Relaxed structures: Cu(111) on Al-ended Ti2AlN(0001) (211 MAX structure)

The metal film is strained to fit the substrate, and the learned potential PET-MAD placed it. DFT then relaxed the substrate's upper half and the film's two nearest planes, with the rest of the film rigid.

The substrate's slab alone (18 Al, 18 N and 36 Ti atoms), relaxed in r2SCAN+rVV10:
72
Lattice="8.9128 0 0 4.4564 7.7187 0 0 0 30.7202" pbc="T T F"
Ti 2.969 1.717 5.5
Ti 5.94 1.717 5.5
Ti 8.911 1.717 5.5
Ti 4.454 4.29 5.5
Ti 7.425 4.29 5.5
Ti 10.396 4.29 5.5
Ti 5.94 6.863 5.5
Ti 8.911 6.863 5.5
Ti 11.882 6.863 5.5
N 2.969 0.002 6.629
N 5.94 0.002 6.629
N 8.911 0.002 6.629
N 4.454 2.575 6.629
N 7.425 2.575 6.629
N 10.396 2.575 6.629
N 5.94 5.148 6.629
N 8.911 5.148 6.629
N 11.882 5.148 6.629
Ti 1.484 0.859 7.791
Ti 4.455 0.859 7.791
Ti 7.425 0.859 7.791
Ti 2.969 3.432 7.791
Ti 5.94 3.432 7.791
Ti 8.911 3.432 7.791
Ti 4.454 6.005 7.791
Ti 7.425 6.005 7.791
Ti 10.396 6.005 7.791
Al 2.971 1.715 10.035
Al 5.942 1.715 10.035
Al 8.913 1.715 10.035
Al 4.456 4.288 10.035
Al 7.427 4.288 10.035
Al 10.398 4.288 10.035
Al 5.942 6.861 10.035
Al 8.913 6.861 10.035
Al 11.884 6.861 10.035
Ti 1.486 0.858 12.27
Ti 4.456 0.858 12.27
Ti 7.427 0.858 12.27
Ti 2.971 3.43 12.27
Ti 5.942 3.43 12.27
Ti 8.913 3.43 12.27
Ti 4.456 6.003 12.27
Ti 7.427 6.003 12.27
Ti 10.398 6.003 12.27
N 0 0 13.432
N 2.971 0 13.432
N 5.942 0 13.432
N 1.486 2.573 13.432
N 4.457 2.573 13.432
N 7.427 2.573 13.432
N 2.971 5.146 13.432
N 5.942 5.146 13.432
N 8.913 5.146 13.432
Ti 2.971 1.715 14.613
Ti 5.942 1.715 14.613
Ti 8.913 1.715 14.613
Ti 4.456 4.288 14.613
Ti 7.427 4.288 14.613
Ti 10.398 4.288 14.613
Ti 5.942 6.861 14.613
Ti 8.913 6.861 14.613
Ti 11.884 6.861 14.613
Al 1.486 0.858 16.838
Al 4.456 0.858 16.838
Al 7.427 0.858 16.838
Al 2.971 3.431 16.838
Al 5.942 3.431 16.838
Al 8.913 3.431 16.838
Al 4.457 6.003 16.838
Al 7.427 6.003 16.838
Al 10.398 6.003 16.838

The strained film alone (52 Cu atoms), relaxed in r2SCAN+rVV10:
52
Lattice="8.9128 0 0 4.4564 7.7187 0 0 0 30.7202" pbc="T T F"
Cu 5.585 0.487 19.104
Cu 7.984 1.081 19.104
Cu 1.471 1.674 19.104
Cu 3.871 2.268 19.104
Cu 6.27 2.862 19.104
Cu 8.67 3.456 19.104
Cu 11.069 4.049 19.104
Cu 4.556 4.643 19.104
Cu 6.956 5.237 19.104
Cu 9.355 5.831 19.104
Cu 11.755 6.424 19.104
Cu 5.242 7.018 19.104
Cu 7.642 7.612 19.104
Cu 1.814 0.289 21.169
Cu 4.213 0.883 21.169
Cu 6.613 1.477 21.169
Cu 9.012 2.071 21.169
Cu 2.499 2.664 21.169
Cu 4.899 3.258 21.169
Cu 7.298 3.852 21.169
Cu 9.698 4.446 21.169
Cu 3.185 5.039 21.169
Cu 5.584 5.633 21.169
Cu 7.984 6.227 21.169
Cu 10.384 6.821 21.169
Cu 12.783 7.414 21.169
Cu 6.955 0.093 23.236
Cu 0.442 0.686 23.236
Cu 2.842 1.28 23.236
Cu 5.242 1.874 23.236
Cu 7.641 2.468 23.236
Cu 10.041 3.061 23.236
Cu 3.527 3.655 23.236
Cu 5.927 4.249 23.236
Cu 8.327 4.843 23.236
Cu 10.726 5.436 23.236
Cu 4.213 6.03 23.236
Cu 6.613 6.624 23.236
Cu 9.012 7.217 23.236
Cu 5.584 0.488 25.292
Cu 7.984 1.082 25.292
Cu 1.471 1.676 25.292
Cu 3.87 2.27 25.292
Cu 6.27 2.863 25.292
Cu 8.669 3.457 25.292
Cu 11.069 4.051 25.292
Cu 4.556 4.645 25.292
Cu 6.956 5.238 25.292
Cu 9.355 5.832 25.292
Cu 11.755 6.426 25.292
Cu 5.241 7.02 25.292
Cu 7.641 7.613 25.292
